Relaxed crystal structures

PbMnO3 (P1), relaxed in r2SCAN+rVV10:
{"group": "P1", "cell": {"a": 5.113, "b": 5.675, "c": 10.222, "alpha": 82.29, "beta": 80.3, "gamma": 89.97}, "sites": [["Pb", "1a", 0, 0, 0], ["Pb", "1a", 0.0114, 0.5602, 0.7516], ["Pb", "1a", 0.4281, 0.5002, 0.9994], ["Pb", "1a", 0.5839, 0.06, 0.7519], ["Mn", "1a", 0.2531, 0.4106, 0.3763], ["Mn", "1a", 0.2528, 0.9105, 0.376], ["Mn", "1a", 0.7532, 0.1623, 0.3749], ["Mn", "1a", 0.753, 0.6594, 0.3754], ["O", "1a", 0.1158, 0.1818, 0.2818], ["O", "1a", 0.1162, 0.6846, 0.2819], ["O", "1a", 0.2664, 0.2881, 0.8441], ["O", "1a", 0.2664, 0.7877, 0.844], ["O", "1a", 0.3896, 0.1365, 0.4704], ["O", "1a", 0.391, 0.6395, 0.4707], ["O", "1a", 0.6156, 0.9338, 0.2798], ["O", "1a", 0.6274, 0.4342, 0.2783], ["O", "1a", 0.7451, 0.2725, 0.9073], ["O", "1a", 0.7452, 0.772, 0.9074], ["O", "1a", 0.8779, 0.3874, 0.472], ["O", "1a", 0.8883, 0.8877, 0.4704]]}

Mn5O8 (C2/m), relaxed in r2SCAN+rVV10:
{"group": "C2/m", "cell": {"a": 10.256, "b": 5.677, "c": 4.832, "beta": 109.63}, "sites": [["Mn", "4i", 0.2186, 0.5, 0.6591], ["Mn", "2c", 0, 0, 0.5], ["Mn", "4g", 0, 0.2601, 0], ["O", "8j", 0.1111, 0.227, 0.3978], ["O", "4i", 0.1046, 0, 0.9106], ["O", "4i", 0.1067, 0.5, 0.9331]]}

Mn2O3 (R-3), relaxed in r2SCAN+rVV10:
{"group": "R-3", "cell": {"a": 4.956, "c": 14.017}, "sites": [["Mn", "6c", 0, 0, 0.3621], ["Mn", "6c", 0, 0, 0.1593], ["O", "18f", 0.3204, 0.0299, 0.2433]]}

Mn7O8 (Fm-3m), relaxed in r2SCAN+rVV10:
{"group": "Fm-3m", "cell": {"a": 8.707}, "sites": [["Mn", "4a", 0, 0, 0], ["Mn", "24d", 0, 0.25, 0.25], ["O", "8c", 0.25, 0.25, 0.25], ["O", "24e", 0.2207, 0, 0]]}

NaMnO3 (P1), relaxed in r2SCAN+rVV10:
{"group": "P1", "cell": {"a": 5.112, "b": 8.792, "c": 8.857, "alpha": 62.06, "beta": 85.24, "gamma": 85.59}, "sites": [["Na", "1a", 0, 0, 0], ["Na", "1a", 0.0039, 0.6844, 0.33], ["Na", "1a", 0.4401, 0.015, 0.3363], ["Na", "1a", 0.4949, 0.1774, 0.822], ["Na", "1a", 0.5005, 0.5112, 0.5027], ["Na", "1a", 0.9416, 0.5185, 0.838], ["Mn", "1a", 0.0471, 0.2236, 0.5394], ["Mn", "1a", 0.4251, 0.3531, 0.0197], ["Mn", "1a", 0.4303, 0.7101, 0.6782], ["Mn", "1a", 0.5464, 0.7129, 0.0463], ["Mn", "1a", 0.9135, 0.2081, 0.1711], ["Mn", "1a", 0.9323, 0.8559, 0.5366], ["O", "1a", 0.046, 0.108, 0.434], ["O", "1a", 0.101, 0.391, 0.1135], ["O", "1a", 0.1014, 0.7846, 0.7317], ["O", "1a", 0.2635, 0.7611, 0.4849], ["O", "1a", 0.2658, 0.1564, 0.0746], ["O", "1a", 0.3428, 0.253, 0.5606], ["O", "1a", 0.3635, 0.4615, 0.7864], ["O", "1a", 0.39, 0.6096, 0.2275], ["O", "1a", 0.3995, 0.8971, 0.9429], ["O", "1a", 0.5421, 0.6032, 0.9306], ["O", "1a", 0.6023, 0.9092, 0.6064], ["O", "1a", 0.6092, 0.2788, 0.2249], ["O", "1a", 0.7642, 0.2595, 0.9766], ["O", "1a", 0.764, 0.6621, 0.5822], ["O", "1a", 0.8428, 0.7356, 0.0753], ["O", "1a", 0.881, 0.9759, 0.2793], ["O", "1a", 0.8941, 0.4042, 0.4347], ["O", "1a", 0.8998, 0.1214, 0.7228]]}

Mn2TeO6 (P312), relaxed in r2SCAN+rVV10:
{"group": "P312", "cell": {"a": 4.987, "c": 4.57}, "sites": [["Mn", "1a", 0, 0, 0], ["Mn", "1d", "1/3", "2/3", 0.5], ["Te", "1f", "2/3", "1/3", 0.5], ["O", "6l", 0.3563, -0.0047, 0.2712]]}

MnBO3 (R-3), relaxed in r2SCAN+rVV10:
{"group": "R-3", "cell": {"a": 4.601, "c": 14.541}, "sites": [["Mn", "3a", 0, 0, 0], ["Mn", "3b", 0, 0, 0.5], ["B", "6c", 0, 0, 0.2408], ["O", "18f", 0.285, -0.026, 0.2433]]}

MnBO3 (R-3), relaxed in r2SCAN+U+rVV10:
{"group": "R-3", "cell": {"a": 4.627, "c": 14.681}, "sites": [["Mn", "3a", 0, 0, 0], ["Mn", "3b", 0, 0, 0.5], ["B", "6c", 0, 0, 0.2411], ["O", "18f", 0.2851, -0.0231, 0.2438]]}

Mn2WO6 (P312), relaxed in r2SCAN+rVV10:
{"group": "P312", "cell": {"a": 4.929, "c": 4.527}, "sites": [["Mn", "1a", 0, 0, 0], ["Mn", "1d", "1/3", "2/3", 0.5], ["W", "1f", "2/3", "1/3", 0.5], ["O", "6l", 0.3532, -0.0037, 0.2689]]}

Mn2TeO6 (P-31c), relaxed in r2SCAN+rVV10:
{"group": "P-31c", "cell": {"a": 4.988, "c": 9.131}, "sites": [["Mn", "2b", 0, 0, 0], ["Mn", "2c", "1/3", "2/3", 0.25], ["Te", "2d", "2/3", "1/3", 0.25], ["O", "12i", 0.3562, -0.005, 0.1356]]}

Mn5Ge3O12 (R3), relaxed in r2SCAN+rVV10:
{"group": "R3", "cell": {"a": 4.993, "c": 28.415}, "sites": [["Mn", "3a", 0, 0, 0.1825], ["Mn", "3a", 0, 0, 0.3208], ["Mn", "3a", 0, 0, 0.6839], ["Mn", "3a", 0, 0, 0.8194], ["Mn", "3a", 0, 0, 0.0804], ["Ge", "3a", 0, 0, 0.4223], ["Ge", "3a", 0, 0, 0.5799], ["Ge", "3a", 0, 0, 0.923], ["O", "9b", -0.3223, -0.0327, 0.1217], ["O", "9b", -0.3201, -0.0326, 0.6221], ["O", "9b", 0.3193, 0.0348, 0.3798], ["O", "9b", 0.3202, 0.035, 0.8806]]}

LiMn2O4 (Imma), relaxed in r2SCAN+rVV10:
{"group": "Imma", "cell": {"a": 5.631, "b": 5.698, "c": 8.59}, "sites": [["Li", "4e", 0, 0.25, 0.8861], ["Mn", "4b", 0, 0, 0.5], ["Mn", "4c", 0.25, 0.25, 0.25], ["O", "8h", 0, 0.4718, 0.249], ["O", "8i", 0.2279, 0.25, 0.4741]]}

Mn2WO6 (P6322), relaxed in r2SCAN+rVV10:
{"group": "P6_322", "cell": {"a": 4.904, "c": 9.521}, "sites": [["Mn", "2a", 0, 0, 0], ["Mn", "2c", "1/3", "2/3", 0.25], ["W", "2d", "1/3", "2/3", 0.75], ["O", "12i", 0.3524, -0.0045, 0.14]]}

Mn2WO6 (P6322), relaxed in r2SCAN+U+rVV10:
{"group": "P6_322", "cell": {"a": 4.936, "c": 9.571}, "sites": [["Mn", "2a", 0, 0, 0], ["Mn", "2c", "1/3", "2/3", 0.25], ["W", "2d", "1/3", "2/3", 0.75], ["O", "12i", 0.3559, -0.0039, 0.1408]]}

Mn2WO6 (P42/mnm), relaxed in r2SCAN+rVV10:
{"group": "P4_2/mnm", "cell": {"a": 4.661, "c": 8.722}, "sites": [["W", "2a", 0, 0, 0], ["Mn", "4e", 0, 0, 0.3358], ["O", "4f", 0.2992, 0.2992, 0], ["O", "8j", 0.3114, 0.3114, 0.3345]]}

Mn2WO6 (P-31c), relaxed in r2SCAN+rVV10:
{"group": "P-31c", "cell": {"a": 4.93, "c": 9.039}, "sites": [["Mn", "2b", 0, 0, 0], ["Mn", "2c", "1/3", "2/3", 0.25], ["W", "2d", "2/3", "1/3", 0.25], ["O", "12i", 0.3532, -0.0041, 0.1343]]}
